Relaxed structures from a DFT study of these cases:
- an O vacancy with added N near the interface of amorphous Al2O3 on amorphous InGaZn4O7
- an O vacancy near the interface of amorphous Al2O3 on amorphous InGaZn4O7

They can include metastable forms and reference structures, such as a clean host or a free molecule. Learned potentials proposed many of the starting structures, and made any amorphous part.

A periodic cell (Al52Ga11In11NO154Zn44, charge +1), relaxed in r2SCAN:
273
Lattice="11 0 0 0 11 0 0 0 25.5228" pbc="T T T"
O 2.222 0.34 0.035
Zn 3.623 4.422 0.038
Al 3.662 1.373 0.064
Zn 0.594 1.343 0.225
O 5.576 3.924 0.164
O 8.601 7.767 0.177
Al 10.732 4.591 0.353
Zn 2.292 6.99 0.38
Zn 10.56 7.916 0.404
Zn 5.129 8.655 0.379
Ga 6.689 0.522 0.514
In 7.599 5.828 0.648
O 7.048 9.752 0.593
O 3.248 8.856 0.798
Zn 8.656 2.333 1.427
O 3.028 5.613 1.442
O 6.052 7.21 1.43
O 3.991 1.899 1.721
O 10.451 1.57 1.847
O 6.91 1.387 2.128
O 7.787 4.01 2.066
O 10.882 4.49 2.144
O 0.9 7.621 2.068
In 7.774 8.465 2.131
In 5.732 3.21 2.274
Zn 4.499 6.534 2.377
Zn 1.381 5.719 2.572
O 8.752 6.626 2.581
Zn 2.379 8.909 2.634
Zn 10.73 10.915 2.826
Ga 3.07 0.962 3.049
O 9.553 9.381 2.989
O 1.69 10.692 3.059
Zn 0.351 2.803 3.172
O 4.904 4.889 3.326
Zn 10.494 7.676 3.488
O 3.814 7.907 3.624
In 8.95 4.84 3.654
O 6.966 9.572 3.682
Zn 6.35 0.608 3.833
O 2.176 2.441 3.807
O 4.434 10.98 3.799
O 5.477 2.502 4.404
O 1.951 5.47 4.448
Zn 5.253 8.983 4.448
In 3.442 3.865 4.635
Ga 8.669 10.007 4.64
O 10.205 3.386 4.711
O 10.297 0.174 4.822
Zn 5.744 5.783 4.842
O 0.952 8.382 4.801
O 9.953 6.33 5.075
Zn 2.626 7.295 5.071
Zn 1.064 10.342 5.208
O 7.562 5.029 5.286
O 7.672 0.43 5.376
Zn 4.352 0.616 5.65
O 6.361 7.405 5.598
In 0.373 4.855 5.761
Zn 9.431 1.6 5.907
O 8.924 8.652 5.877
Ga 8.13 6.866 5.966
O 2.494 0.328 6.147
O 4.641 4.677 6.088
In 6.449 3.266 6.179
O 4.982 9.771 6.225
In 10.798 7.979 6.552
O 1.82 3.621 6.673
O 3.265 7.701 6.84
Zn 6.632 10.761 6.899
Zn 1.513 1.694 6.965
O 5.438 1.457 7.065
O 8.204 2.503 7.14
Zn 5.391 8.137 7.254
Zn 2.949 9.636 7.29
O 0.852 9.546 7.358
O 0.527 6.201 7.471
O 10.715 1.531 7.582
O 8.641 6.829 7.803
Zn 4.628 5.114 7.967
O 6.187 4.013 8.234
Zn 2.31 6.849 8.24
O 6.752 9.522 8.377
Zn 4.204 1.202 8.54
Zn 9.67 2.885 8.548
Ga 1.92 3.87 8.523
Zn 0.043 10.837 8.517
O 5.526 6.738 8.57
Zn 6.956 2.31 8.748
O 2.579 2.184 8.923
Zn 7.234 5.596 8.871
Zn 10.127 5.739 8.934
O 3.852 10.308 8.913
O 3.061 5.163 9.136
In 8.326 8.463 9.261
O 0.332 4.041 9.4
O 8.715 4.432 9.406
O 9.556 10.134 9.629
O 5.669 1.325 9.913
O 2.166 7.792 9.866
Zn 5.657 10.171 9.98
O 1.184 0.008 10.139
O 8.512 1.993 10.078
O 10.202 7.16 10.313
Zn 5.452 7.269 10.413
O 7.424 7.018 10.497
In 2.813 9.614 10.642
Ga 8.53 0.302 10.744
In 2.101 1.728 10.963
Ga 0.879 7.301 11.045
Ga 8.347 3.606 11.144
Zn 3.361 5.147 11.147
O 4.7 8.839 11.247
O 7.245 10.104 11.154
Zn 10.89 10.216 11.327
Ga 5.392 2.353 11.389
O 6.526 3.825 11.423
Zn 0.308 4.372 11.364
O 3.706 3.195 11.575
Zn 8.816 6.851 11.841
O 3.275 0.268 11.88
O 9.513 4.875 11.881
O 1.582 5.792 11.96
O 4.821 6.119 11.963
O 0.603 2.609 12.112
O 0.897 8.814 12.079
O 9.618 0.28 12.239
Zn 6.329 5.262 12.723
O 8.34 2.528 12.93
O 5.625 1.321 12.963
Zn 4.688 7.852 13.002
Zn 7.551 9.653 12.978
Ga 10.082 1.908 13.158
O 8.884 8.255 13.291
Al 4.04 0.515 13.426
Zn 4.11 3.439 13.626
O 7.789 5.909 13.723
Zn 10.766 8.577 13.697
Zn 9.559 5.124 13.826
O 2.911 7.554 13.778
Al 1.841 6.131 13.893
Zn 1.507 2.612 14.14
O 2.574 4.497 14.142
O 0.059 6.612 14.118
O 6.278 8.363 14.108
Ga 6.992 2.087 14.158
O 0.222 1.098 14.299
O 3.237 1.783 14.26
O 10.466 3.581 14.393
O 4.154 9.995 14.386
N 5.806 3.601 14.643
O 7.154 10.764 14.587
Al 7.736 7.384 14.785
O 1.141 9.51 14.849
Al 2.794 8.873 14.931
Al 5.762 9.767 15.266
Al 0.341 10.936 15.541
O 7.857 1.85 15.84
O 4.334 5.665 15.938
O 1.705 6.117 15.852
O 9.221 7.697 15.914
O 5.04 3.207 15.957
Al 2.759 4.656 16.011
Al 0.032 6.795 15.974
O 9.684 10.367 15.987
Al 8.098 0.135 16.056
Al 10.747 3.747 16.098
Al 6.009 4.943 16.064
O 6.845 6.533 16.134
O 1.497 3.289 16.187
O 5.369 0.145 16.564
O 10.156 5.371 16.569
O 3.235 8.372 16.564
O 6.558 8.999 16.689
O 0.971 0.571 16.969
O 7.48 4.245 16.972
Al 9.777 8.939 17.044
Al 4.985 1.782 17.072
O 0.379 8.186 17.134
O 9.896 2.851 17.274
Al 3.639 6.521 17.403
Al 1.69 2.025 17.451
Al 8.015 2.58 17.529
Al 8.669 5.39 17.576
Al 6.527 7.492 17.732
O 7.756 0.045 17.81
O 3.385 1.608 17.842
O 3.062 4.746 17.804
Al 1.981 8.634 17.845
Al 6.127 10.262 18.013
O 6.223 2.401 18.205
O 5.17 6.474 18.353
O 7.88 6.647 18.542
O 2.567 7.208 18.642
O 9.504 9.454 18.709
O 2.29 10.079 18.786
O 1.169 2.94 18.867
O 5.93 8.803 19.029
O 8.812 1.945 19.137
Al 10.261 3.072 19.112
O 9.266 4.606 19.118
Al 3.386 0.408 19.201
O 5.143 0.18 19.324
Al 8.967 0.176 19.274
Al 2.549 4.187 19.385
Al 5.801 3.14 19.733
O 3.987 3.158 20.046
O 6.544 4.725 20.064
O 1.23 5.288 20.054
Al 5.285 5.969 20.062
O 0.809 8.433 20.103
Al 10.077 8.532 20.085
Al 8.262 5.649 20.167
O 10.728 0.274 20.251
Al 2.124 6.965 20.339
Al 1.254 10.174 20.389
O 9.399 7.025 20.482
O 3.66 5.634 20.622
Al 5.069 8.682 20.578
O 7.783 10.815 20.583
O 2.504 0.468 20.753
Al 6.141 0.393 20.892
O 10.637 3.031 20.93
O 3.346 8.379 20.991
O 5.92 2.114 21.154
O 5.918 7.206 21.175
Al 0.676 4.359 21.421
Al 10.801 1.433 21.676
O 9.594 9.219 21.665
O 5.334 10.02 21.666
Al 4.233 2.689 21.83
O 8.444 5.568 22.039
O 2.3 3.745 22.05
O 1.891 6.646 22.137
Al 9.086 7.314 22.208
Al 8.446 10.497 22.245
O 1.016 10.09 22.333
O 9.284 1.146 22.524
Al 3.364 5.368 22.506
Al 2.406 0.342 22.559
O 4.001 1.182 22.757
O 4.776 4.121 22.799
Al 3.019 8.103 22.76
O 1.122 1.63 22.941
O 6.877 0.355 23.003
O 10.872 4.802 22.958
O 7.686 7.973 23.004
Al 6.029 7.253 23.08
O 4.267 6.869 23.156
Al 9.03 4.585 23.341
O 10.498 7.508 23.286
O 7.614 3.4 23.394
Al 10.672 9.336 23.363
Al 5.111 10.602 23.396
O 3.302 9.881 23.504
Al 7.952 1.681 23.559
Al 0.884 6.365 23.661
Al 1.702 3.277 23.787
O 9.013 9.97 23.91
Al 6.096 4.239 23.986
O 2.342 5.108 24.083
O 5.806 8.897 24.101
O 6.585 5.907 24.199
O 1.991 7.884 24.232
Al 7.747 8.913 24.566
O 3.083 2.757 24.765
Al 2.17 9.597 25.026
O 5.089 0.441 25.096
O 0.452 3.17 25.122
O 9.128 4.748 25.125
O 0.348 9.566 25.076
O 8.061 1.5 25.287
O 0.397 6.153 25.425

A periodic cell (Al52Ga11In11NO154Zn44, charge +1), relaxed in r2SCAN:
273
Lattice="11 0 0 0 11 0 0 0 25.5228" pbc="T T T"
Zn 3.605 4.414 0.045
O 2.211 0.337 0.052
Al 3.648 1.372 0.065
Zn 0.576 1.336 0.206
O 5.552 3.91 0.17
O 8.588 7.773 0.185
Al 10.715 4.591 0.355
Zn 2.291 6.976 0.363
Zn 10.548 7.922 0.402
Zn 5.115 8.656 0.386
Ga 6.675 0.523 0.516
O 7.034 9.753 0.596
In 7.586 5.835 0.658
O 3.234 8.852 0.798
Zn 8.64 2.334 1.421
O 3.013 5.613 1.447
O 6.035 7.215 1.44
O 3.981 1.898 1.722
O 10.437 1.572 1.839
O 6.898 1.385 2.13
O 7.773 4.008 2.064
O 10.867 4.488 2.147
O 0.881 7.624 2.079
In 7.76 8.468 2.134
In 5.722 3.209 2.274
Zn 4.482 6.534 2.383
Zn 1.365 5.723 2.568
O 8.724 6.623 2.585
Zn 2.369 8.903 2.623
Zn 10.7 10.915 2.801
Ga 3.058 0.963 3.042
O 9.541 9.376 2.994
O 1.673 10.69 3.051
Zn 0.335 2.797 3.171
O 4.885 4.884 3.322
Zn 10.481 7.674 3.492
In 8.939 4.833 3.647
O 3.799 7.911 3.629
O 6.958 9.588 3.68
Zn 6.329 0.623 3.843
O 2.16 2.433 3.809
O 4.409 10.986 3.816
O 5.481 2.506 4.401
O 1.94 5.476 4.446
Zn 5.251 8.981 4.438
In 3.426 3.86 4.633
Ga 8.656 10.014 4.641
O 10.192 3.385 4.712
O 10.29 0.177 4.816
Zn 5.737 5.767 4.835
O 0.945 8.4 4.82
O 9.944 6.342 5.06
Zn 2.616 7.298 5.078
Zn 1.075 10.358 5.119
O 7.557 5.022 5.284
O 7.667 0.441 5.377
O 6.354 7.4 5.569
Zn 4.314 0.579 5.678
In 0.362 4.854 5.748
Zn 9.415 1.59 5.92
Ga 8.123 6.863 5.937
O 8.908 8.663 5.888
O 4.624 4.675 6.081
O 2.451 0.275 6.163
In 6.439 3.254 6.182
O 5.005 9.766 6.219
In 10.788 7.991 6.553
O 1.792 3.59 6.651
O 3.242 7.709 6.852
Zn 6.627 10.781 6.904
Zn 1.487 1.663 6.975
O 5.405 1.456 7.069
O 8.185 2.49 7.157
Zn 5.349 8.132 7.219
Zn 2.879 9.623 7.338
O 0.526 6.197 7.45
O 0.835 9.467 7.506
O 10.694 1.491 7.605
O 8.642 6.816 7.772
Zn 4.61 5.115 7.96
O 6.175 4.018 8.216
Zn 2.276 6.873 8.264
O 6.758 9.581 8.408
Ga 1.905 3.845 8.498
O 5.524 6.746 8.525
Zn 4.197 1.202 8.561
Zn 9.65 2.86 8.557
Zn 0.033 10.827 8.574
Zn 6.931 2.33 8.789
O 2.54 2.15 8.9
Zn 7.222 5.595 8.857
Zn 10.134 5.723 8.891
O 3.848 10.303 8.918
O 3.024 5.16 9.095
In 8.342 8.471 9.163
O 0.317 4.025 9.381
O 8.713 4.442 9.404
O 9.525 10.133 9.681
O 2.224 7.769 9.937
O 5.64 1.34 9.965
Zn 5.669 10.201 10.007
O 8.504 1.986 10.079
O 10.245 7.156 10.25
O 1.207 10.987 10.215
O 7.42 7.07 10.431
Zn 5.437 7.313 10.351
In 2.848 9.632 10.668
Ga 8.492 0.311 10.8
In 2.123 1.732 10.983
Ga 8.317 3.632 11.133
Zn 3.263 5.115 11.114
Ga 0.889 7.285 11.066
O 6.482 3.86 11.271
Zn 0.265 4.355 11.332
O 4.719 8.858 11.263
O 7.172 10.187 11.275
Zn 10.866 10.172 11.335
Ga 5.311 2.421 11.402
O 3.625 3.209 11.525
Zn 8.841 6.837 11.701
O 4.709 6.179 11.82
O 3.429 0.33 11.883
O 9.482 4.936 11.879
O 1.535 5.755 11.998
O 0.578 2.603 12.096
O 0.818 8.765 12.132
O 9.609 0.23 12.267
Zn 5.891 5.08 12.687
O 8.386 2.554 12.819
Zn 4.666 7.838 12.991
Zn 7.513 9.493 13.007
Ga 10.085 1.863 13.119
O 5.522 1.803 13.228
O 8.791 7.999 13.312
Al 4.044 0.529 13.508
Zn 10.694 8.507 13.735
Zn 9.69 5.154 13.799
O 2.903 7.523 13.791
Al 1.861 6.088 13.927
O 7.775 5.607 13.991
Zn 4.145 3.208 14.107
Zn 1.445 2.64 14.151
Ga 7.127 2.631 14.202
O 2.642 4.452 14.191
O 0.068 6.579 14.159
O 6.229 8.199 14.171
O 0.198 1.086 14.293
N 6.704 4.562 14.328
O 3.068 1.615 14.4
O 10.461 3.554 14.414
O 4.171 9.951 14.365
O 7.139 10.58 14.59
O 1.119 9.482 14.847
Al 7.688 7.281 14.893
Al 2.777 8.854 14.933
Al 5.749 9.691 15.305
Al 0.334 10.924 15.529
O 7.846 1.884 15.742
O 5.119 3.14 15.825
O 1.687 6.095 15.872
O 9.211 7.684 15.926
O 9.665 10.36 15.948
Al 8.077 0.155 15.951
O 4.33 5.622 16.012
Al 0.013 6.767 16.025
Al 10.698 3.716 16.133
Al 2.724 4.651 16.088
Al 5.999 4.866 16.093
O 1.46 3.292 16.224
O 6.873 6.478 16.289
O 5.342 0.127 16.561
O 10.112 5.346 16.597
O 3.22 8.366 16.568
O 6.534 8.963 16.743
O 0.93 0.55 16.977
Al 4.941 1.806 16.998
O 7.459 4.176 17.049
Al 9.757 8.955 17.035
O 0.356 8.184 17.146
O 9.864 2.782 17.292
Al 1.655 2.001 17.468
Al 3.644 6.509 17.459
Al 7.974 2.497 17.552
Al 8.601 5.38 17.602
O 7.761 0.131 17.739
O 3.358 1.603 17.832
Al 6.52 7.495 17.826
Al 1.965 8.636 17.848
O 3.038 4.744 17.861
Al 6.127 10.287 18.011
O 6.168 2.362 18.189
O 5.139 6.514 18.438
O 7.864 6.633 18.628
O 2.536 7.208 18.651
O 9.457 9.453 18.704
O 2.279 10.081 18.786
O 1.139 2.92 18.89
Al 10.225 3.062 19.134
O 9.263 4.602 19.135
O 5.973 8.836 19.079
Al 3.378 0.413 19.195
O 8.767 1.952 19.189
O 5.126 0.172 19.335
Al 8.955 0.184 19.273
Al 2.517 4.163 19.429
Al 5.778 3.115 19.718
O 3.962 3.135 20.068
O 6.519 4.697 20.083
O 1.204 5.288 20.067
Al 5.268 5.943 20.117
O 0.788 8.444 20.099
Al 10.053 8.525 20.081
O 10.708 0.277 20.244
Al 8.263 5.635 20.193
Al 2.098 6.962 20.348
Al 1.237 10.178 20.382
O 9.432 7 20.512
Al 5.061 8.673 20.591
O 7.764 10.809 20.574
O 3.633 5.619 20.652
O 2.489 0.466 20.752
Al 6.121 0.379 20.889
O 10.61 3.032 20.953
O 3.333 8.369 20.997
O 5.911 2.101 21.154
O 5.898 7.196 21.208
Al 0.635 4.372 21.434
Al 10.786 1.429 21.681
O 9.568 9.215 21.661
O 5.317 10.013 21.68
Al 4.247 2.673 21.838
O 2.254 3.758 22.062
O 8.408 5.574 22.057
O 1.863 6.653 22.147
Al 9.072 7.32 22.22
Al 8.425 10.495 22.241
O 0.992 10.095 22.33
O 9.267 1.14 22.524
Al 3.335 5.362 22.52
Al 2.391 0.339 22.556
O 3.987 1.176 22.767
O 4.753 4.112 22.813
Al 3 8.099 22.766
O 6.862 0.349 23.007
O 1.106 1.623 22.951
O 10.835 4.823 22.969
O 7.668 7.97 23.019
Al 6.008 7.25 23.099
O 4.242 6.863 23.177
O 10.475 7.521 23.308
O 7.593 3.397 23.403
Al 9.001 4.589 23.353
Al 10.654 9.346 23.367
Al 5.094 10.598 23.402
O 3.28 9.88 23.508
Al 7.936 1.678 23.558
Al 0.855 6.371 23.668
Al 1.683 3.272 23.789
O 8.996 9.973 23.91
Al 6.077 4.235 23.997
O 2.318 5.111 24.098
O 5.787 8.896 24.11
O 6.563 5.903 24.218
O 1.966 7.891 24.238
Al 7.733 8.916 24.571
O 3.059 2.755 24.771
Al 2.154 9.6 25.031
O 5.075 0.439 25.1
O 0.427 3.169 25.119
O 9.107 4.748 25.136
O 0.331 9.582 25.082
O 8.049 1.497 25.286
O 0.379 6.156 25.437

A periodic cell (Al52Ga11In11NO154Zn44, net moment 1 μB), relaxed in r2SCAN:
273
Lattice="11 0 0 0 11 0 0 0 25.5228" pbc="T T T"
O 2.185 0.334 -0.001
Al 3.627 1.365 0.059
Zn 3.581 4.412 0.055
Zn 0.551 1.327 0.207
O 5.532 3.908 0.18
O 8.558 7.756 0.18
Al 10.685 4.584 0.364
Zn 2.246 6.981 0.39
Zn 10.514 7.909 0.436
Zn 5.087 8.644 0.394
Ga 6.652 0.51 0.522
O 7.008 9.74 0.595
In 7.556 5.817 0.672
O 3.209 8.849 0.801
Zn 8.62 2.313 1.436
O 2.991 5.608 1.447
O 6.009 7.202 1.442
O 3.954 1.883 1.717
O 10.419 1.553 1.837
O 6.88 1.372 2.131
O 7.751 3.989 2.07
O 0.87 7.604 2.079
In 7.741 8.452 2.131
O 10.846 4.474 2.153
In 5.694 3.195 2.287
Zn 4.461 6.517 2.393
Zn 1.351 5.701 2.582
O 8.7 6.601 2.573
Zn 2.351 8.899 2.638
Zn 10.71 10.89 2.805
Ga 3.04 0.948 3.05
O 9.53 9.356 2.965
O 1.662 10.68 3.027
Zn 0.328 2.772 3.166
O 4.855 4.872 3.334
Zn 10.467 7.662 3.503
In 8.931 4.813 3.644
O 3.784 7.904 3.621
O 6.944 9.575 3.669
Zn 6.313 0.612 3.846
O 2.151 2.428 3.803
O 4.404 10.97 3.794
O 5.477 2.5 4.388
O 1.937 5.458 4.443
Zn 5.243 8.958 4.439
Ga 8.642 10.002 4.62
O 10.181 3.353 4.702
In 3.41 3.838 4.68
O 10.269 0.153 4.793
Zn 5.719 5.748 4.843
O 0.908 8.352 4.814
O 9.939 6.296 5.044
Zn 2.594 7.29 5.065
Zn 1.001 10.297 5.225
O 7.547 5.006 5.273
O 7.662 0.433 5.36
O 6.339 7.382 5.569
Zn 4.301 0.553 5.662
In 0.361 4.814 5.741
O 8.9 8.63 5.835
Zn 9.419 1.585 5.895
Ga 8.108 6.84 5.921
O 2.45 0.247 6.124
O 4.645 4.647 6.105
In 6.446 3.232 6.185
O 5.018 9.761 6.202
O 1.836 3.587 6.619
In 10.751 7.924 6.574
O 3.255 7.721 6.815
Zn 6.618 10.795 6.896
O 5.398 1.458 7.018
Zn 1.527 1.65 6.961
O 8.2 2.476 7.146
Zn 5.344 8.144 7.237
O 0.56 6.147 7.428
O 0.788 9.507 7.366
Zn 2.868 9.618 7.353
O 10.708 1.502 7.537
O 8.711 6.824 7.735
Zn 4.685 5.108 7.988
O 6.249 4.02 8.224
Zn 2.35 6.78 8.197
O 6.711 9.591 8.395
Zn 9.712 2.853 8.54
Ga 1.992 3.823 8.485
O 5.581 6.753 8.534
Zn 0.025 10.836 8.525
Zn 4.256 1.181 8.557
O 2.551 2.081 8.773
Zn 7.012 2.335 8.802
Zn 7.291 5.572 8.896
Zn 10.229 5.702 8.925
O 3.834 10.302 8.917
O 3.101 5.126 9.096
In 8.283 8.461 9.097
O 0.418 3.966 9.406
O 8.812 4.432 9.397
O 9.499 10.079 9.579
O 2.338 7.707 9.829
O 5.707 1.344 9.912
O 8.597 1.985 10.065
Zn 5.684 10.21 10.062
O 1.112 10.943 10.144
O 10.42 7.122 10.237
O 7.498 7.039 10.397
Zn 5.484 7.268 10.39
In 2.806 9.581 10.653
Ga 8.551 0.295 10.751
In 2.108 1.675 10.848
Ga 1.074 7.203 11.03
Ga 8.443 3.632 11.155
Zn 3.463 5.053 11.223
O 4.737 8.848 11.236
Zn 10.769 9.809 11.197
O 3.659 3.136 11.269
O 6.613 3.873 11.316
Zn 0.393 4.389 11.346
O 7.219 10.229 11.289
Ga 5.392 2.455 11.365
Zn 8.927 6.928 11.698
O 3.193 0.236 11.889
O 9.621 4.949 11.889
O 4.905 6.134 11.929
O 1.695 5.741 12.046
O 1.15 8.755 12.008
O 9.805 0.205 12.109
O 0.755 2.653 12.153
O 9.359 8.548 12.698
O 8.606 2.53 12.799
Zn 6.353 5.218 12.802
Ga 10.275 1.748 12.915
O 5.453 1.532 12.97
Zn 4.75 7.861 12.98
Zn 7.749 9.607 13.047
Al 4.029 0.5 13.371
O 7.918 6.242 13.605
Zn 0.004 8.615 13.672
Zn 9.73 5.521 13.77
O 3.003 7.568 13.852
Al 2.06 6.078 13.999
Zn 1.732 2.7 14.084
O 6.313 8.344 14.117
O 2.74 4.431 14.208
Zn 4.815 2.888 14.273
O 0.265 6.659 14.283
O 4.225 9.994 14.33
O 0.184 1.438 14.436
O 3.28 1.652 14.42
N 6.414 4.104 14.406
Ga 8.05 3.133 14.494
O 9.783 3.88 14.74
O 7.252 10.612 14.653
O 1.234 9.707 14.755
Al 2.849 8.961 14.92
Al 7.56 7.358 14.977
Al 5.786 9.796 15.261
Al 0.386 0.088 15.509
O 9.045 7.893 15.823
O 7.95 1.929 15.907
Al 8.143 0.215 16.002
O 4.401 5.716 16.01
O 1.925 6.076 16.005
O 9.756 10.49 15.961
Al 3.009 4.468 16.073
Al 5.982 4.866 16.111
Al 0.295 6.749 16.123
O 1.438 3.342 16.203
O 4.668 3.269 16.177
Al 10.707 3.861 16.222
O 6.875 6.439 16.295
O 5.356 0.201 16.567
O 3.187 8.482 16.57
O 6.312 8.915 16.723
O 10.226 5.528 16.796
O 0.988 0.591 16.997
O 0.379 8.271 17.049
Al 9.762 9.015 16.952
O 7.484 4.21 17.061
Al 4.885 1.796 17.158
O 9.913 2.912 17.383
Al 3.514 6.498 17.39
Al 1.633 2.073 17.494
Al 8.014 2.571 17.63
Al 8.618 5.428 17.655
Al 6.433 7.49 17.83
Al 1.964 8.707 17.834
O 7.748 10.995 17.757
O 3.303 1.601 17.94
O 3.088 4.709 17.895
Al 6.079 10.256 17.986
O 6.2 2.378 18.249
O 5.03 6.565 18.442
O 2.435 7.223 18.617
O 7.784 6.637 18.65
O 9.513 9.435 18.676
O 1.136 2.952 18.943
O 2.226 10.085 18.854
O 5.983 8.846 19.111
O 8.798 1.903 19.174
Al 10.228 3.085 19.184
O 9.181 4.588 19.202
Al 8.941 0.134 19.264
O 5.085 0.172 19.323
Al 3.322 0.409 19.261
Al 2.526 4.19 19.466
Al 5.755 3.121 19.767
O 3.953 3.12 20.12
O 6.459 4.713 20.106
O 1.159 5.3 20.074
Al 5.2 5.955 20.091
Al 10.023 8.51 20.081
Al 8.18 5.648 20.226
O 0.752 8.426 20.162
O 10.691 0.261 20.285
Al 2.04 6.975 20.337
Al 1.198 10.162 20.439
O 9.377 6.996 20.515
O 3.578 5.598 20.643
Al 5.041 8.663 20.595
O 7.753 10.8 20.582
O 2.457 0.452 20.817
Al 6.103 0.357 20.86
O 10.578 3.032 20.991
O 3.312 8.352 20.994
O 5.905 2.075 21.182
O 5.86 7.178 21.209
Al 0.604 4.383 21.447
Al 10.761 1.423 21.705
O 9.537 9.202 21.666
O 5.291 10.013 21.676
Al 4.242 2.648 21.872
O 2.213 3.763 22.073
O 8.364 5.582 22.081
O 1.835 6.646 22.152
Al 9.043 7.325 22.226
Al 8.404 10.486 22.252
O 0.961 10.085 22.382
O 9.239 1.133 22.542
Al 3.296 5.35 22.524
Al 2.361 0.331 22.611
O 3.965 1.165 22.807
O 4.724 4.101 22.828
Al 2.974 8.083 22.767
O 6.846 0.323 23.034
O 1.077 1.621 22.977
O 10.798 4.83 22.98
O 7.633 7.974 23.015
Al 5.978 7.237 23.101
O 4.214 6.844 23.176
O 10.445 7.513 23.316
O 7.563 3.39 23.409
Al 8.971 4.589 23.364
Al 10.627 9.33 23.399
Al 5.077 10.583 23.408
O 3.264 9.856 23.509
Al 7.905 1.669 23.568
Al 0.828 6.367 23.679
Al 1.655 3.274 23.802
O 8.976 9.958 23.922
Al 6.05 4.231 24.009
O 2.286 5.106 24.107
O 5.754 8.879 24.114
O 6.536 5.898 24.224
O 1.94 7.877 24.245
Al 7.703 8.905 24.574
O 3.037 2.757 24.778
Al 2.129 9.582 25.034
O 5.053 0.422 25.108
O 0.402 3.166 25.128
O 9.077 4.736 25.145
O 0.306 9.559 25.113
O 8.025 1.489 25.294
O 0.344 6.148 25.444
